Relaxed surfaces of LaNiO3 (P-62c)

Miller indices refer to the conventional cell with roughly a = 5.4 Å, c = 9.0 Å. A slab's termination, or an adsorbate's site, needn't be the most stable one. Unless it was free, the lattice is the bulk crystal's, which may come from another functional.

A (10-12) slab (16 La, 16 Ni and 48 O atoms, net moment 0.3 μB), relaxed in r2SCAN with the first 29 atoms held:
80
Lattice="5.4368 0 0 0 12.9968 0 0 0 28.8567" pbc="T T F"
Ni 2.718 8.029 12.182
La 0 6.174 12.509
O 2.419 6.174 12.509
La 2.718 12.672 12.509
O 5.138 12.672 12.509
Ni 2.718 4.319 12.836
O 2.955 2.388 13.02
La 0 2.356 13.05
O 1.279 8.45 13.434
O 3.921 8.153 13.717
Ni 2.718 9.68 13.918
O 4.227 4.656 13.953
O 1.509 11.154 13.953
O 1.509 4.28 14.31
O 4.227 10.779 14.31
Ni 0 12.253 14.346
O 1.203 0.783 14.546
O 3.997 0.485 14.829
O 0.237 6.548 15.244
La 2.718 6.58 15.213
Ni 0 4.617 15.427
La 2.718 2.762 15.754
O 5.138 2.762 15.754
La 0 9.261 15.754
O 2.419 9.261 15.754
Ni 0 0.907 16.081
La 2.718 11.941 16.295
O 0.237 11.973 16.265
O 3.997 5.039 16.679
O 1.867 11.32 7.99
O 3.566 7.54 8.547
O 0.219 0.36 8.707
La 2.65 0.364 8.904
Ni 0.242 11.436 8.888
O 2.46 3.066 9.146
La 2.797 9.623 9.34
O 5.423 9.604 9.313
O 0.223 5.69 9.412
Ni 5.281 7.63 9.461
La 0.073 3.353 9.562
La 2.69 5.896 9.827
O 4.12 11.763 9.992
Ni 0.002 0.114 10.642
O 1.321 11.726 10.578
O 4.213 1.548 10.7
O 1.498 7.899 10.675
O 1.485 1.276 11.04
Ni 2.719 2.703 11.049
O 4.249 7.679 11.137
O 3.941 4.212 11.255
O 1.234 3.937 11.552
O 2.951 9.932 11.927
La 0.044 9.97 11.917
O 1.168 4.81 16.969
O 4.031 7.699 17.006
O 1.631 1.111 17.196
Ni 5.366 6.344 17.182
O 4.343 0.872 17.626
O 1.367 7.615 17.618
Ni 2.756 8.904 17.589
O 4.066 10.249 17.608
O 2.91 3.047 18.293
O 1.535 10.244 18.279
La 5.409 3.111 18.485
Ni 2.843 1.216 18.67
O 2.635 12.367 18.936
La 2.588 5.857 18.995
O 4.934 6.228 19.059
La 0.191 12.515 19.136
Ni 3.1 10.591 19.319
O 3.103 8.712 19.457
La 0.173 8.62 19.605
O 1.479 1.601 19.86
O 3.997 1.632 20.064
O 1.296 4.191 20.164
Ni 2.732 2.982 20.324
O 4.669 10.786 20.257
O 3.909 4.41 20.558
Ni 0.012 5.439 20.631
O 1.171 6.818 20.787

A (11-20) slab (16 La, 16 Ni and 48 O atoms), relaxed in r2SCAN with the first 32 atoms held:
80
Lattice="8.9575 0 0 0 9.4169 0 0 0 26.2839" pbc="T T F"
O 0 4.708 11.449
O 4.479 4.708 11.449
La 0 0 11.748
La 4.479 0 11.748
Ni 1.042 3.139 11.748
Ni 3.437 3.139 11.748
La 6.718 3.139 11.748
La 2.239 6.278 11.748
Ni 5.52 6.278 11.748
Ni 7.916 6.278 11.748
O 2.239 1.614 11.985
O 6.718 7.803 11.985
O 6.718 1.012 13.027
O 2.239 4.107 12.951
O 6.718 5.31 12.951
O 2.239 8.405 13.027
O 0 2.613 13.257
O 4.479 2.613 13.257
O 0 6.804 13.257
O 4.479 6.804 13.257
O 0 0 14.167
O 4.479 0 14.167
La 2.239 1.569 14.467
Ni 5.52 1.569 14.467
Ni 7.916 1.569 14.467
La 0 4.708 14.467
La 4.479 4.708 14.467
Ni 1.042 7.847 14.467
Ni 3.437 7.847 14.467
La 6.718 7.847 14.467
O 6.718 3.095 14.703
O 2.239 6.322 14.703
O 0.332 2.633 8.069
O 4.147 2.634 8.07
O 4.811 6.783 8.07
O 8.626 6.784 8.069
O 0 0 8.643
O 4.479 0 8.646
La 2.239 1.583 8.932
La 6.718 7.834 8.932
Ni 5.394 1.623 8.992
Ni 8.043 1.622 8.992
Ni 0.915 7.795 8.992
Ni 3.563 7.794 8.992
O 6.72 3.027 9.073
La 0 4.708 9.054
La 4.479 4.708 9.056
O 2.238 6.389 9.073
O 6.719 0.658 9.911
O 2.239 8.759 9.911
O 2.235 3.716 10.219
O 6.722 5.701 10.219
O 4.626 2.112 10.699
O 8.81 2.113 10.7
O 0.147 7.304 10.7
O 4.331 7.305 10.699
O 6.704 0.584 15.576
O 2.246 3.679 15.591
O 6.711 5.738 15.591
O 2.254 8.833 15.576
O 4.525 2.041 16.172
O 8.925 2.044 16.153
O 0.032 7.373 16.153
O 4.433 7.376 16.172
O 0 4.708 16.831
O 4.479 4.708 16.831
La 6.734 3.041 17.144
La 2.223 6.376 17.144
Ni 1.073 3.204 17.167
Ni 3.414 3.206 17.175
Ni 5.544 6.211 17.175
Ni 7.884 6.213 17.167
La 0 0 17.422
La 4.479 0 17.371
O 2.246 1.783 17.439
O 6.711 7.634 17.439
O 6.789 1.111 18.204
O 2.24 4.127 18.213
O 6.718 5.29 18.213
O 2.169 8.306 18.204

A (10-11) slab (12 La, 12 Ni and 36 O atoms, net moment 0.2 μB), relaxed in r2SCAN with the first 23 atoms held:
60
Lattice="5.4368 0 0 2.7184 10.1196 0 0 0 27.914" pbc="T T F"
O 4.227 6.954 11.758
La 2.718 1.774 11.988
O 5.138 1.774 11.988
O 6.946 6.713 12.217
La 2.718 9.181 12.335
O 5.674 9.16 12.374
Ni 5.437 7.39 13.167
O 1.203 3.476 13.562
O 1.509 0.799 13.842
Ni 5.437 1.966 13.862
O 3.997 3.285 13.925
La 2.718 5.738 14.072
O 5.138 5.738 14.072
O 3.997 8.191 14.218
O 4.227 0.558 14.301
Ni 5.437 9.511 14.282
O 6.639 8 14.581
Ni 5.437 4.086 14.976
La 2.718 2.295 15.808
O 5.674 2.316 15.769
O 1.509 4.763 15.926
La 2.718 9.703 16.156
O 5.138 9.703 16.156
O 2.388 3.58 7.821
O 5.607 1.244 8.147
O 4.57 9.036 8.144
La 5.477 3.968 8.222
La 2.627 1.166 8.332
Ni 2.939 9.527 8.962
O 4.047 5.408 9.398
Ni 2.668 4.102 9.636
O 6.714 5.485 9.633
O 3.979 2.758 9.755
O 4.099 0.036 9.905
La 5.51 7.949 9.946
O 2.58 7.991 9.955
Ni 5.391 1.525 10.11
O 1.277 2.922 10.138
O 1.354 0.234 10.438
Ni 2.768 6.266 10.713
O 2.899 4.454 11.503
La 5.425 4.525 11.72
O 4.236 4.544 16.366
O 2.923 6.911 16.443
La 5.448 7.031 16.608
Ni 2.786 5.22 17.301
O 4.012 1.113 17.668
O 6.851 8.63 18.037
O 2.554 3.549 18.059
Ni 5.383 9.919 18.078
O 1.35 1.424 18.224
La 5.521 3.764 18.246
O 6.858 5.947 18.344
Ni 2.713 7.338 18.401
O 3.877 8.8 18.397
O 3.986 5.947 18.518
Ni 2.927 2.037 19.104
La 5.332 0.292 19.696
O 2.888 0.373 19.915
O 4.539 2.497 19.913

A (10-13) slab (20 La, 20 Ni and 60 O atoms, net moment 0.6 μB), relaxed in r2SCAN with the first 34 atoms held:
100
Lattice="5.4368 0 0 2.7184 16.7261 0 0 0 28.4248" pbc="T T F"
O 5.674 4.634 11.925
La 2.718 4.671 11.901
Ni 5.437 10.404 12.15
O 6.639 11.863 12.643
O 4.227 15.778 12.813
O 3.997 11.517 12.863
O 3.997 2.875 13.04
O 2.419 7.196 12.952
La 5.437 7.196 12.952
O 6.946 15.34 13.09
O 1.203 2.528 13.26
Ni 5.437 3.987 13.753
La 2.718 9.72 14.002
O 5.674 9.758 13.979
O 4.227 5.426 14.074
Ni 5.437 11.687 14.173
La 2.718 13.571 14.212
O 5.138 13.571 14.212
Ni 5.437 15.454 14.252
O 2.955 0.657 14.446
La 5.437 0.695 14.423
O 1.509 4.989 14.351
Ni 2.718 6.428 14.672
O 3.921 7.887 15.165
O 6.946 11.801 15.334
O 1.279 7.54 15.385
La 2.718 3.219 15.473
O 5.138 3.219 15.473
O 4.227 11.364 15.612
O 3.997 15.625 15.562
O 6.639 15.278 15.781
Ni 2.718 0.011 16.275
La 5.437 5.744 16.524
O 2.955 5.781 16.5
O 1.066 2.757 8.192
O 4.629 6.621 8.246
O 6.563 10.561 8.488
Ni 5.413 11.903 8.88
O 3.872 12.899 9.013
La 5.471 0.935 9.145
O 2.908 1.036 9.182
Ni 2.658 2.828 9.164
O 2.644 4.759 9.182
La 5.613 4.788 9.247
Ni 3.059 6.608 9.196
La 5.564 8.607 9.346
O 3.084 8.485 9.43
O 6.712 13.003 9.61
Ni 2.707 14.191 9.657
O 4.295 2.944 10.146
O 3.908 15.59 10.129
O 1.507 6.752 10.319
O 6.894 15.473 10.331
O 4.956 10.917 10.353
La 2.594 11.169 10.429
O 1.595 2.671 10.741
O 4.054 6.563 10.928
Ni 2.771 7.925 11.229
O 6.86 9.239 11.482
La 5.418 13.779 11.48
O 5.23 0.761 11.634
O 2.945 13.739 11.614
Ni 2.758 15.604 11.647
La 2.774 0.835 11.748
Ni 5.448 2.706 11.731
O 4.107 8.98 11.984
O 1.443 1.439 16.484
La 5.483 9.542 16.624
Ni 2.723 7.71 16.717
O 2.484 9.575 16.693
Ni 2.715 11.468 16.789
O 4.208 1.076 16.949
La 5.416 13.371 16.891
O 2.966 13.403 17.105
Ni 5.497 2.462 17.202
O 1.32 3.851 17.484
O 4.306 7.819 17.768
La 2.595 15.813 17.932
O 6.629 11.474 17.976
O 4.206 3.612 18.097
O 4.943 16.007 18.072
O 1.515 7.558 18.325
O 3.948 11.33 18.307
Ni 2.779 12.692 18.919
La 2.857 1.763 19.037
O 0.385 1.921 18.997
O 6.779 13.917 19.039
La 2.865 5.61 19.149
O 5.372 5.65 19.145
Ni 5.776 3.781 19.226
Ni 5.343 7.564 19.411
La 2.759 9.377 19.406
O 4.305 13.785 19.604
Ni 5.531 15.168 19.598
O 5.59 9.405 19.801
O 6.655 16.557 19.852
La 5.559 11.761 20.121
O 1.918 3.76 20.161
O 3.736 7.478 20.351
O 2.463 11.634 20.455

A (11-22) slab (20 La, 20 Ni and 60 O atoms), relaxed in r2SCAN with the first 34 atoms held:
100
Lattice="9.4169 0 0 0 10.4784 0 0 0 26.7188" pbc="T T F"
Ni 6.278 0.117 11.387
Ni 7.847 5.356 11.387
O 4.708 1.163 11.672
O 0 6.402 11.672
O 8.815 3.709 11.793
O 5.31 8.948 11.793
La 0 1.008 11.927
O 3.696 3.669 11.859
La 4.708 6.247 11.927
O 1.012 8.908 11.859
Ni 3.139 1.898 12.468
Ni 1.569 7.137 12.468
La 6.278 2.922 13.089
La 7.847 8.161 13.089
O 2.613 0.225 13.217
O 6.804 0.225 13.217
O 2.095 5.464 13.217
O 7.322 5.464 13.217
O 1.614 2.799 13.292
O 3.095 8.038 13.292
Ni 3.139 3.946 13.711
Ni 1.569 9.185 13.711
O 4.708 4.992 13.995
O 0 10.231 13.995
O 4.107 2.298 14.117
O 0.602 7.537 14.117
O 8.405 2.258 14.183
O 5.72 7.498 14.183
La 0 4.836 14.251
La 4.708 10.076 14.251
Ni 7.847 0.488 14.792
Ni 6.278 5.727 14.792
La 1.569 1.512 15.413
La 3.139 6.751 15.413
Ni 2.351 4.562 7.815
Ni 2.357 9.801 7.815
O 3.167 0.871 8.274
O 1.542 6.11 8.273
O 4.07 5.18 8.365
O 0.638 10.419 8.365
O 6.645 2.708 8.467
O 7.48 7.947 8.467
La 7.732 0.579 8.654
La 6.393 5.818 8.654
Ni 1.531 1.517 8.934
Ni 3.178 6.757 8.934
O 2.358 3.171 8.968
O 2.35 8.41 8.968
O 9.309 2.091 9.582
La 4.649 2.43 9.598
O 8.478 5.145 9.587
O 4.816 7.33 9.582
La 0.059 7.669 9.598
O 5.648 10.384 9.587
Ni 7.79 3.275 10.026
Ni 6.335 8.515 10.026
O 6.206 4.397 10.827
O 7.919 9.636 10.826
O 2.148 1.343 10.876
La 1.435 4.344 10.862
O 2.56 6.582 10.876
La 3.273 9.583 10.862
O 7.169 1.703 11.035
O 6.956 6.942 11.035
O 6.389 1.527 15.599
O 2.78 4.013 15.632
O 6.916 4.143 15.635
O 7.736 6.766 15.599
O 1.928 9.252 15.632
O 7.209 9.382 15.635
Ni 7.884 2.588 16.018
Ni 6.242 7.827 16.018
O 0.168 3.444 16.228
O 4.54 8.684 16.228
O 3.687 0.597 16.404
O 8.825 0.96 16.413
O 1.021 5.836 16.404
O 5.3 6.199 16.413
Ni 1.649 4.239 17.107
Ni 3.059 9.479 17.107
La 4.848 3.709 17.192
La 9.277 8.949 17.192
La 6.231 0.244 17.751
O 2.13 2.521 17.76
O 7.404 2.801 17.788
La 7.894 5.484 17.751
O 2.578 7.76 17.76
O 6.721 8.04 17.788
O 1.699 0.019 17.952
O 3.009 5.259 17.952
Ni 3.24 1.076 18.304
Ni 1.469 6.316 18.304
O 4.772 1.941 18.626
O 9.354 7.18 18.626
La 9.402 1.887 18.666
O 0.639 4.654 18.652
La 4.723 7.126 18.666
O 4.07 9.893 18.652
O 8.266 0.001 18.837
O 5.859 5.24 18.837

A (11-21) slab (16 La, 16 Ni and 48 O atoms, net moment 0.6 μB), relaxed in r2SCAN with the first 33 atoms held:
80
Lattice="9.4169 0 0 4.7084 9.361 0 0 0 26.4755" pbc="T T F"
O 6.322 5.57 11.155
Ni 7.847 6.785 11.276
O 9.417 7.869 11.293
La 4.708 7.782 11.579
O 2.095 3.058 11.722
O 7.322 3.058 11.722
Ni 10.986 8.779 11.881
O 8.815 5.29 12.079
La 3.139 0.564 12.229
O 3.696 5.268 12.152
O 7.803 0.495 12.456
Ni 6.278 1.71 12.577
O 4.708 2.794 12.593
La 9.417 2.707 12.879
O 7.322 7.344 13.023
O 11.512 7.344 13.023
Ni 3.139 3.704 13.182
O 5.31 0.215 13.38
O 1.012 0.193 13.453
La 6.278 4.85 13.53
O 11.031 4.781 13.756
Ni 3.139 5.996 13.878
O 4.708 7.08 13.894
La 9.417 6.993 14.18
O 2.613 2.269 14.323
O 6.804 2.269 14.323
Ni 6.278 7.989 14.483
O 4.107 4.501 14.68
O 8.405 4.478 14.754
La 12.556 9.136 14.83
O 7.803 9.067 15.057
Ni 1.569 0.921 15.178
O 9.417 2.004 15.194
O 7.378 8.452 7.954
O 11.638 9.345 8.168
La 6.281 6.498 8.499
O 4.824 8.618 8.49
O 10.977 6.888 8.579
Ni 12.557 7.797 8.738
La 9.517 8.673 8.949
Ni 1.64 0.045 9.179
O 6.732 3.796 9.182
O 2.577 3.888 9.301
O 4.169 6.288 9.421
La 7.837 1.496 9.632
O 8.38 6.065 9.635
O 3.026 1.248 9.704
Ni 1.634 2.508 9.965
O 9.4 3.467 10.024
La 4.61 3.726 10.329
O 0.659 0.967 10.502
La 10.915 5.626 10.534
O 12.078 8.134 10.543
Ni 7.837 4.461 10.562
O 6.815 8.138 10.562
O 5.693 0.977 10.817
La 4.753 1.762 15.344
Ni 7.832 2.897 15.835
O 12.052 6.507 15.767
O 6.844 6.572 15.814
O 10.395 8.758 15.924
O 5.233 8.809 15.962
La 10.911 4.069 16.083
O 6.391 4.093 16.39
Ni 7.879 5.18 16.526
O 9.45 6.259 16.511
O 7.434 1.332 16.842
La 4.729 6.17 16.93
Ni 10.946 7.235 17.114
O 2.037 1.585 17.152
O 8.78 3.718 17.215
La 7.916 8.345 17.36
Ni 6.207 0.188 17.71
O 4.598 1.15 17.704
O 3.304 4.31 17.685
O 12.365 8.289 17.707
La 9.45 0.499 17.981
Ni 3.49 2.567 18.001
O 5.885 7.919 18.39
O 10.039 8.103 18.458

A (11-22) slab (20 La, 20 Ni and 60 O atoms), relaxed in r2SCAN with the first 32 atoms held:
100
Lattice="9.4169 0 0 0 10.4784 0 0 0 26.6379" pbc="T T F"
La 4.708 2.418 11.306
La 0 7.657 11.306
Ni 7.847 3.309 11.846
Ni 6.278 8.548 11.846
La 1.569 4.333 12.468
La 3.139 9.572 12.468
O 2.095 1.635 12.596
O 7.322 1.635 12.596
O 2.613 6.875 12.596
O 6.804 6.875 12.596
O 6.322 4.21 12.67
O 7.803 9.449 12.67
Ni 6.278 0.117 13.089
Ni 7.847 5.356 13.089
O 4.708 1.163 13.374
O 0 6.402 13.374
O 8.815 3.709 13.496
O 5.31 8.948 13.496
La 0 1.008 13.63
O 3.696 3.669 13.561
La 4.708 6.247 13.63
O 1.012 8.908 13.561
Ni 3.139 1.898 14.17
Ni 1.569 7.137 14.17
La 6.278 2.922 14.792
La 7.847 8.161 14.792
O 2.613 0.225 14.919
O 6.804 0.225 14.919
O 2.095 5.464 14.919
O 7.322 5.464 14.919
O 1.614 2.799 14.994
O 3.095 8.038 14.994
O 2.007 4.372 7.988
O 2.701 9.611 7.988
La 3.106 2.028 8.094
O 7.884 2.198 8.144
La 1.602 7.268 8.095
O 6.24 7.438 8.144
O 7.08 4.508 8.197
O 7.045 9.747 8.197
Ni 6.286 2.942 8.533
Ni 7.839 8.181 8.533
O 5.232 1.339 8.769
O 4.549 3.786 8.773
O 8.893 6.578 8.768
O 0.159 9.024 8.775
O 1.01 1.329 8.999
La 9.228 4.047 8.976
O 3.698 6.568 8.998
La 4.897 9.287 8.976
Ni 3.085 4.729 9.48
Ni 1.623 9.968 9.481
La 7.976 0.607 9.813
La 6.149 5.846 9.812
O 3.04 0.48 10.314
O 6.781 2.945 10.346
O 1.668 5.719 10.314
O 7.344 8.184 10.347
O 2.564 3.074 10.365
O 2.145 8.313 10.366
Ni 1.54 1.562 10.786
Ni 3.168 6.801 10.786
O 0.052 2.668 11.083
O 4.046 5.131 11.09
O 4.657 7.907 11.084
O 0.663 10.371 11.091
O 8.393 5.079 11.259
O 5.733 10.318 11.258
Ni 3.139 3.968 15.471
Ni 1.569 9.207 15.471
O 4.792 4.937 15.721
O 9.333 10.175 15.721
O 8.456 2.213 15.799
La 9.363 4.652 15.775
O 5.669 7.454 15.799
La 4.762 9.891 15.774
O 4.111 2.283 15.915
O 0.597 7.522 15.915
Ni 7.815 0.475 16.547
Ni 6.311 5.714 16.547
La 1.491 1.519 17.085
O 6.858 3.97 17.134
La 3.218 6.759 17.085
O 7.269 9.21 17.133
O 6.435 1.498 17.395
O 7.691 6.739 17.395
O 2.694 4.268 17.463
O 2.015 9.507 17.463
Ni 7.955 2.561 17.727
Ni 6.171 7.801 17.727
O 0.169 3.486 17.945
O 4.54 8.726 17.946
La 4.763 3.167 18.008
La 9.363 8.407 18.008
O 8.822 0.902 18.103
O 5.304 6.143 18.103
Ni 1.198 4.848 18.562
Ni 3.511 10.087 18.562
O 3.335 1.38 18.685
O 1.373 6.62 18.685

A (20-21) slab (20 La, 20 Ni and 60 O atoms, net moment 0.9 μB), relaxed in r2SCAN with the first 36 atoms held:
100
Lattice="5.4368 0 0 2.7184 18.5235 0 0 0 27.404" pbc="T T F"
O 6.946 12.331 11.676
Ni 5.437 11.19 11.919
O 3.997 9.89 12.154
O 4.227 16.794 12.313
O 2.955 0.559 12.416
La 5.437 0.57 12.374
O 1.203 5.148 12.576
La 2.718 7.467 12.564
O 5.138 7.467 12.564
O 6.639 9.785 12.551
O 2.955 14.374 12.711
La 5.437 14.363 12.753
O 6.946 16.662 12.814
O 3.997 5.043 12.973
Ni 5.437 3.743 13.208
O 1.509 2.602 13.451
Ni 5.437 17.536 13.587
La 2.718 11.798 13.702
O 5.138 11.798 13.702
Ni 5.437 6.06 13.817
O 4.227 2.471 13.953
Ni 2.718 1.329 14.196
O 1.279 0.029 14.431
O 1.509 6.934 14.59
O 2.955 9.222 14.693
La 5.437 9.233 14.651
La 2.718 16.13 14.84
O 5.138 16.13 14.84
O 6.639 18.449 14.828
O 6.639 13.811 14.853
La 2.718 4.503 15.03
O 5.674 4.514 14.987
O 4.227 6.802 15.091
O 3.997 13.707 15.25
Ni 5.437 12.407 15.485
O 6.946 11.266 15.728
O 5.61 1.626 7.899
La 2.585 1.764 8.131
O 3.959 6.416 8.203
La 5.576 8.437 8.226
O 2.578 8.935 8.218
O 1.365 6.453 8.42
O 4.553 18.057 8.392
Ni 2.681 5.047 8.665
O 3.877 3.646 9.02
Ni 0.191 0.167 9.065
O 2.521 12.686 9.25
O 1.377 3.83 9.324
Ni 2.768 7.373 9.269
La 5.544 13.101 9.442
Ni 5.36 2.555 9.578
O 5.578 10.579 9.686
O 4.068 0.993 9.797
O 4.27 8.083 10.088
La 2.715 10.428 10.159
O 1.3 1.351 10.291
O 4.039 14.839 10.34
La 5.378 5.625 10.392
La 5.509 17.336 10.351
O 7.967 17.414 10.356
O 2.883 5.858 10.474
O 1.526 8.115 10.469
O 6.721 14.815 10.615
Ni 2.756 13.564 10.909
Ni 5.437 8.885 11.335
O 4.238 12.483 11.284
O 5.083 3.168 11.386
La 2.653 3.278 11.441
Ni 2.767 15.902 11.471
Ni 2.792 7.737 15.907
La 5.385 1.71 15.975
O 2.34 2.048 15.962
O 4.308 11.093 16.084
Ni 5.423 14.707 16.193
Ni 2.778 10.058 16.561
O 1.299 8.726 16.799
O 2.968 17.858 16.812
O 7.014 15.521 16.916
O 2.554 6.246 16.976
O 4.07 8.672 17.04
O 3.975 3.735 17.147
La 5.517 6.389 17.072
La 2.702 13.218 17.195
La 5.502 17.727 17.23
O 5.635 12.945 17.292
O 4.175 15.253 17.503
O 1.331 4.245 17.624
Ni 2.634 2.57 17.786
O 4.052 1.224 18.024
La 5.639 10.523 17.954
Ni 2.836 16.351 18.108
O 2.462 11.082 18.247
O 1.113 1.627 18.346
Ni 2.908 4.992 18.331
Ni 5.453 0.135 18.679
O 4.527 5.612 19.012
O 7.016 17.288 19.027
O 3.984 17.398 19.097
La 5.302 3.401 19.283
O 2.864 3.518 19.461
